Relaxed structures: I-4 ZnGa2Se4(100) on Ia-3 La2O3(110)

3 cells of ZnGa2Se4(100) on 2 of La2O3(110), with [001] along [001]; the film is strained by +4.2% and −3.4% in the plane and −0.2% along its normal. The learned potential PET-MAD placed the film on the substrate, for up to three pairs of terminations. DFT then relaxed up to 6 Å on each side of the interface, with the rest of the substrate held and the rest of the film rigid, and the same atoms of each slab alone.

The interface (42 Ga, 80 La, 120 O, 84 Se and 21 Zn atoms), relaxed in r2SCAN+rVV10:
347
Lattice="6.5441 9.2548 0 -13.0883 9.2548 0 0 0 53.76" pbc="T T F"
O 0.89 4.561 6.594
O -2.382 13.815 6.594
La -8.377 9.527 6.651
La 1.439 9.527 6.651
O -8.988 11.761 6.663
O 0.828 11.761 6.663
O -2.701 6.402 6.795
O -5.974 15.656 6.795
La 1.665 2.4 6.882
La -4.869 6.988 6.856
O -7.165 7.501 6.874
O 2.652 7.501 6.874
La -1.607 11.655 6.882
La -8.14 16.243 6.856
La -1.365 4.477 7.041
La -4.638 13.732 7.041
O -0.659 2.122 7.132
O -3.931 11.377 7.132
O -10.521 9.3 7.206
O -0.705 9.3 7.206
La -8 5.77 8.371
La 1.816 5.771 8.371
O -4.188 8.332 8.538
O 5.628 8.331 8.538
O -5.491 5.663 8.578
O -7.461 10.192 8.624
O 2.355 10.192 8.624
O -8.764 14.918 8.578
La -1.796 7.83 8.661
La -5.069 17.084 8.661
La -8.335 12.527 8.758
La 1.481 12.527 8.758
O 2.262 3.368 8.902
O -2.686 3.611 8.853
O -0.551 5.779 8.855
O -1.01 12.623 8.902
O -5.958 12.866 8.853
O -3.823 15.034 8.855
La -1.785 1.32 8.969
La -5.057 10.575 8.969
O -7.58 6.903 10.518
O 2.236 6.903 10.518
La -5.093 7.082 10.55
La 4.723 7.082 10.55
O -10.604 9.168 10.453
O -0.788 9.168 10.453
O -0.532 2.456 10.676
O -3.804 11.711 10.676
La -1.616 4.638 10.756
O -2.722 6.813 10.806
La -8.191 9.261 10.755
La 1.626 9.261 10.755
La -4.888 13.893 10.756
O -5.994 16.067 10.806
O -5.745 9.308 11.048
O 4.071 9.308 11.048
La -11.262 11.44 10.966
La -1.446 11.44 10.966
O -8.776 11.613 10.965
O 1.04 11.613 10.965
La -11.266 7.966 12.507
La -1.45 7.966 12.507
O -2.721 3.458 12.578
O -5.503 5.945 12.592
O -5.993 12.713 12.578
O -8.775 15.2 12.592
La -1.45 1.42 12.735
O -0.551 5.642 12.667
La -7.994 6.048 12.735
La 1.822 6.048 12.735
La -4.722 10.675 12.735
O -3.823 14.896 12.667
O 2.231 3.675 12.803
O -1.041 12.929 12.803
O -8.921 8.362 12.878
O 0.895 8.362 12.878
O -12.193 10.156 12.893
O -2.377 10.156 12.893
La -5.095 3.602 12.964
La -8.367 12.857 12.964
O -5.649 9.246 14.439
O 4.167 9.246 14.439
La -1.823 4.759 14.511
O -2.488 7.166 14.528
La -5.095 14.014 14.511
O -5.76 16.421 14.528
O -9.032 11.274 14.649
O 0.784 11.274 14.649
La 1.636 2.314 14.739
La -4.908 6.941 14.739
La 4.908 6.941 14.739
La -1.636 11.569 14.739
O -0.784 2.609 14.829
O -4.056 11.863 14.829
O -7.328 6.716 14.95
O 2.488 6.716 14.95
O -4.167 4.636 15.039
La -7.994 9.123 14.967
La 1.822 9.123 14.967
O -7.439 13.891 15.039
La -1.45 1.025 16.514
La -4.722 10.28 16.514
O 2.377 3.726 16.585
O -0.895 5.52 16.6
O -0.895 12.981 16.585
O -4.167 14.775 16.6
La -1.822 7.834 16.743
O -12.047 10.208 16.675
O -2.231 10.208 16.675
La -8.367 12.462 16.743
La 1.45 12.462 16.743
La -5.095 17.089 16.743
O -9.265 8.241 16.811
O 0.551 8.241 16.811
O -4.313 7.937 16.885
O 5.503 7.937 16.885
O -7.095 10.424 16.9
O 2.721 10.424 16.9
La -8.367 5.916 16.971
La 1.45 5.916 16.971
O -4.056 4.558 18.446
O -7.328 13.812 18.446
O -1.041 2.271 18.536
La 1.45 2.446 18.518
O -4.313 11.525 18.536
La -1.822 11.7 18.518
La -1.636 4.627 18.746
O -7.095 7.071 18.657
O 2.721 7.071 18.657
La -8.18 9.255 18.746
La 1.636 9.255 18.746
La -4.908 13.882 18.746
O -9.265 11.438 18.836
O 0.551 11.438 18.836
O 0.784 4.697 19.047
La -4.722 6.809 18.975
O -2.231 6.984 18.957
O -2.488 13.952 19.047
La -7.994 16.064 18.975
O -5.503 16.239 18.957
La -4.71 3.345 20.527
La -7.993 12.611 20.534
O -9.268 8.08 20.593
O 0.526 8.061 20.571
O -12.039 10.549 20.613
O -2.256 10.553 20.617
La -7.972 6.04 20.737
La 1.833 6.023 20.738
O -7.083 10.267 20.671
O 2.737 10.255 20.661
La -1.455 1.428 20.763
O -4.311 8.319 20.806
O 5.523 8.312 20.782
La -4.733 10.687 20.765
O -2.359 3.768 20.909
O -5.643 5.535 20.887
O -5.617 13.024 20.938
O -8.922 14.783 20.869
La -1.846 8.222 20.953
La -5.11 17.481 20.953
O 0.981 4.571 22.5
La -8.325 9.341 22.527
La 1.463 9.327 22.497
O -9.039 11.734 22.533
O 0.745 11.723 22.48
O -2.362 13.834 22.461
O -2.482 6.703 22.734
O -5.764 15.906 22.699
La -4.933 6.94 22.82
La 4.869 6.975 22.798
O -7.331 7.209 22.83
O 2.464 7.179 22.83
La -11.476 11.52 22.792
La -1.64 11.523 22.795
O -0.795 2.119 22.991
La -4.665 13.809 23.04
La -1.45 4.511 23.065
O -10.68 9.222 23.136
O -0.904 9.217 23.126
O -4.139 11.359 23.085
O -5.571 5.35 24.346
O 5.782 8.591 24.311
O -8.779 14.548 24.308
O 2.572 10.132 24.363
O -7.17 10.236 24.438
La 1.864 5.54 24.462
O -4.051 8.468 24.541
La -1.397 14.775 24.467
O -2.771 3.476 24.623
La 1.428 12.397 24.634
O -3.724 15.314 24.642
La -5.137 17.081 24.631
O -0.415 6.045 24.722
La -1.791 7.803 24.651
La -8.498 12.376 24.699
O -1.002 12.504 24.789
La 4.643 10.563 24.884
O -10.794 12.496 24.856
La -5.046 10.427 24.957
O -5.906 12.851 25.032
Se -6.161 13.39 26.772
Se -1.833 10.406 27.361
Se 2.31 7.291 27.491
Se 2.258 11.18 27.519
Se -2.543 14.295 27.452
Se -6.829 17.094 27.536
Ga -2.158 12.408 28.736
Ga 2.18 9.264 28.834
Ga -6.491 15.135 28.855
Ga -6.037 12.555 29.027
Ga -1.692 9.035 29.226
Ga 2.687 5.887 29.288
Zn 6.025 9.313 29.304
Zn 1.689 12.603 29.268
Zn -2.763 15.668 29.306
Se 0.68 4.941 30.148
Se -3.661 8.044 30.124
Se -7.943 11.218 30.075
Se -2.848 4.259 30.24
Se -7.254 7.348 30.201
Se -11.633 10.4 30.218
Se -4.016 12.045 30.286
Se 0.305 8.988 30.445
Se -0.346 12.606 30.438
Se 3.978 9.459 30.526
Se -8.448 15.134 30.508
Se -4.722 15.693 30.603
Ga -7.641 9.33 31.591
Zn -3.902 10.053 31.647
Ga -2.717 2.297 31.704
Ga 1.069 3.055 31.672
Ga -7.09 5.415 31.684
Ga -3.28 6.169 31.673
Zn 0.488 6.888 31.704
Ga -11.401 8.506 31.745
Zn -8.268 13.017 31.698
Se 2.534 7.312 33.017
Se -1.844 10.397 33.005
Se 1.797 11.169 32.983
Se -6.202 13.476 33.013
Se -2.556 14.247 32.985
Se -6.908 17.346 32.998
Se -0.855 2.818 33.125
Se -5.212 5.906 33.105
Se -9.518 9.027 33.129
Se -5.759 9.539 33.117
Se -1.393 6.432 33.16
Se -10.152 12.58 33.182
Zn -0.564 0.768 34.445
Zn -4.927 3.853 34.445
Ga 2.695 5.386 34.445
Zn -9.29 6.938 34.445
Ga -1.667 8.471 34.445
Ga 2.158 9.249 34.438
Ga -6.03 11.556 34.445
Ga -2.205 12.334 34.438
Ga -6.567 15.419 34.438
Se 0.684 4.982 35.735
Se -3.678 8.067 35.735
Se -8.041 11.152 35.735
Se -2.897 4.242 35.768
Se -7.259 7.326 35.768
Se -11.622 10.411 35.768
Se 0.219 8.976 35.874
Se 4.074 9.529 35.909
Se -4.144 12.06 35.874
Se -0.289 12.614 35.909
Se -8.507 15.145 35.874
Se -4.652 15.699 35.909
Ga -2.758 2.301 37.206
Ga 1.067 3.079 37.199
Ga -7.121 5.386 37.206
Ga -3.295 6.164 37.199
Zn 0.527 6.938 37.206
Ga -11.484 8.471 37.206
Ga -7.658 9.249 37.199
Zn -3.836 10.023 37.206
Zn -8.199 13.108 37.206
Se 2.557 7.326 38.529
Se -1.806 10.411 38.529
Se 1.775 11.152 38.496
Se -6.169 13.496 38.529
Se -2.588 14.237 38.496
Se -6.95 17.322 38.496
Se -0.872 2.806 38.635
Se -5.234 5.891 38.635
Se -9.597 8.976 38.635
Se -1.379 6.444 38.67
Se -5.742 9.529 38.67
Se -10.105 12.614 38.67
Zn -0.564 0.768 39.967
Zn -4.927 3.853 39.967
Ga 2.695 5.386 39.967
Zn -9.29 6.938 39.967
Ga -1.667 8.471 39.967
Ga 2.158 9.249 39.96
Ga -6.03 11.556 39.967
Ga -2.205 12.334 39.96
Ga -6.567 15.419 39.96
Se -2.897 4.242 41.29
Se 0.684 4.982 41.257
Se -7.259 7.326 41.29
Se -3.678 8.067 41.257
Se -11.622 10.411 41.29
Se -8.041 11.152 41.257
Se 0.207 8.964 41.393
Se 4.087 9.549 41.419
Se -4.156 12.049 41.393
Se -0.276 12.634 41.419
Se -8.518 15.134 41.393
Se -4.639 15.719 41.419
Ga -2.761 2.32 42.734
Ga 1.045 3.075 42.728
Ga -7.124 5.405 42.734
Ga -3.318 6.16 42.728
Zn 0.511 6.905 42.721
Ga -11.486 8.49 42.734
Ga -7.681 9.245 42.728
Zn -3.852 9.99 42.721
Zn -8.214 13.075 42.721
Se 2.518 7.454 43.987
Se -1.845 10.539 43.987
Se 1.799 11.066 43.98
Se -6.208 13.624 43.987
Se -2.564 14.15 43.98
Se -6.927 17.235 43.98
Se -0.875 2.805 44.198
Se -5.237 5.89 44.198
Se -1.405 6.45 44.243
Se -9.6 8.975 44.198
Se -5.768 9.534 44.243
Se -10.131 12.619 44.243
Ga 3.222 5.561 45.15
Ga -1.14 8.646 45.15
Ga -5.503 11.731 45.15
Zn 5.457 9.864 45.258
Zn 1.094 12.949 45.258
Zn -3.268 16.034 45.258
Ga 2.222 9.302 45.702
Ga -2.14 12.386 45.702
Ga -6.503 15.471 45.702
Se 0.251 8.772 46.963
Se -4.111 11.857 46.963
Se -8.474 14.941 46.963
Se 4.042 9.741 47.074
Se -0.321 12.826 47.074
Se -4.683 15.91 47.074

The strained slab of I-4 ZnGa2Se4(100) alone (42 Ga, 84 Se and 21 Zn atoms), relaxed in r2SCAN+rVV10:
147
Lattice="6.5441 9.2548 0 -13.0883 9.2548 0 0 0 33.6" pbc="T T F"
Se 1.87 11.034 6.934
Se -2.493 14.118 6.934
Se -6.856 17.203 6.934
Se 2.188 7.141 7.055
Se -2.175 10.226 7.055
Se -6.537 13.311 7.055
Ga 2.046 9.174 8.301
Ga -2.317 12.259 8.301
Ga -6.68 15.344 8.301
Zn 5.846 9.319 8.753
Zn 1.484 12.404 8.753
Zn -2.88 15.489 8.753
Ga 2.564 5.797 8.867
Ga -1.799 8.882 8.867
Ga -6.162 11.967 8.867
Se -3.045 4.088 9.797
Se 0.577 4.801 9.753
Se -7.408 7.172 9.798
Se -3.786 7.886 9.753
Se -11.771 10.257 9.797
Se -8.149 10.97 9.753
Se 0.213 8.833 10.023
Se 3.841 9.356 10.033
Se -4.15 11.918 10.023
Se -0.521 12.441 10.032
Se -8.513 15.003 10.023
Se -4.884 15.526 10.032
Ga -2.856 2.152 11.268
Ga 0.941 2.906 11.26
Ga -7.219 5.236 11.268
Ga -3.422 5.992 11.26
Zn 0.354 6.754 11.293
Ga -11.583 8.321 11.268
Ga -7.784 9.076 11.261
Zn -4.008 9.839 11.293
Zn -8.371 12.923 11.293
Se 2.409 7.164 12.609
Se -1.953 10.249 12.61
Se 1.676 11.018 12.583
Se -6.316 13.334 12.609
Se -2.688 14.103 12.583
Se -7.05 17.188 12.583
Se -0.991 2.666 12.703
Se -5.354 5.751 12.702
Se -9.717 8.835 12.702
Se -1.527 6.28 12.751
Se -5.889 9.365 12.751
Se -10.252 12.45 12.75
Zn -0.687 0.622 14.042
Zn -5.05 3.706 14.042
Ga 2.573 5.239 14.041
Zn -9.412 6.791 14.042
Ga -1.79 8.324 14.041
Ga 2.035 9.102 14.035
Ga -6.153 11.409 14.041
Ga -2.327 12.187 14.035
Ga -6.69 15.272 14.035
Se 0.562 4.836 15.332
Se -3.801 7.921 15.332
Se -8.164 11.006 15.332
Se -3.019 4.095 15.365
Se -7.382 7.18 15.365
Se -11.745 10.265 15.365
Se 0.096 8.829 15.471
Se 3.951 9.383 15.505
Se -4.266 11.914 15.471
Se -0.412 12.468 15.505
Se -8.629 14.999 15.471
Se -4.774 15.553 15.505
Ga -2.881 2.154 16.802
Ga 0.945 2.932 16.796
Ga -7.243 5.239 16.802
Ga -3.418 6.017 16.796
Zn 0.404 6.792 16.803
Ga -11.606 8.324 16.802
Ga -7.781 9.102 16.796
Zn -3.959 9.876 16.803
Zn -8.322 12.961 16.803
Se 2.434 7.18 18.126
Se -1.929 10.265 18.126
Se 1.652 11.006 18.093
Se -6.291 13.35 18.126
Se -2.71 14.091 18.093
Se -7.073 17.176 18.093
Se -0.995 2.659 18.232
Se -5.357 5.744 18.232
Se -9.72 8.829 18.232
Se -1.502 6.298 18.266
Se -5.865 9.383 18.266
Se -10.228 12.468 18.266
Zn -0.687 0.622 19.564
Zn -5.05 3.706 19.564
Ga 2.573 5.239 19.563
Zn -9.412 6.791 19.564
Ga -1.79 8.324 19.563
Ga 2.035 9.102 19.557
Ga -6.153 11.409 19.563
Ga -2.327 12.187 19.557
Ga -6.69 15.272 19.557
Se -3.019 4.095 20.887
Se 0.562 4.836 20.854
Se -7.382 7.18 20.887
Se -3.801 7.921 20.854
Se -11.745 10.265 20.887
Se -8.164 11.006 20.854
Se 0.084 8.818 20.989
Se 3.964 9.402 21.015
Se -4.278 11.903 20.989
Se -0.399 12.487 21.015
Se -8.641 14.988 20.989
Se -4.762 15.572 21.015
Ga -2.884 2.174 22.331
Ga 0.922 2.928 22.325
Ga -7.246 5.259 22.331
Ga -3.441 6.013 22.325
Zn 0.388 6.758 22.318
Ga -11.609 8.344 22.331
Ga -7.803 9.098 22.325
Zn -3.974 9.843 22.318
Zn -8.337 12.928 22.318
Se 2.395 7.308 23.584
Se -1.968 10.393 23.584
Se 1.676 10.919 23.577
Se -6.33 13.478 23.584
Se -2.687 14.004 23.577
Se -7.049 17.089 23.577
Se -0.997 2.659 23.794
Se -5.36 5.743 23.794
Se -1.528 6.303 23.839
Se -9.723 8.828 23.794
Se -5.891 9.388 23.839
Se -10.254 12.473 23.839
Ga 3.1 5.415 24.747
Ga -1.263 8.5 24.747
Ga -5.626 11.585 24.747
Zn 5.334 9.717 24.855
Zn 0.972 12.802 24.855
Zn -3.391 15.887 24.855
Ga 2.1 9.155 25.299
Ga -2.263 12.24 25.299
Ga -6.626 15.325 25.299
Se 0.129 8.625 26.559
Se -4.234 11.71 26.559
Se -8.597 14.795 26.559
Se 3.92 9.594 26.67
Se -0.443 12.679 26.67
Se -4.806 15.764 26.67
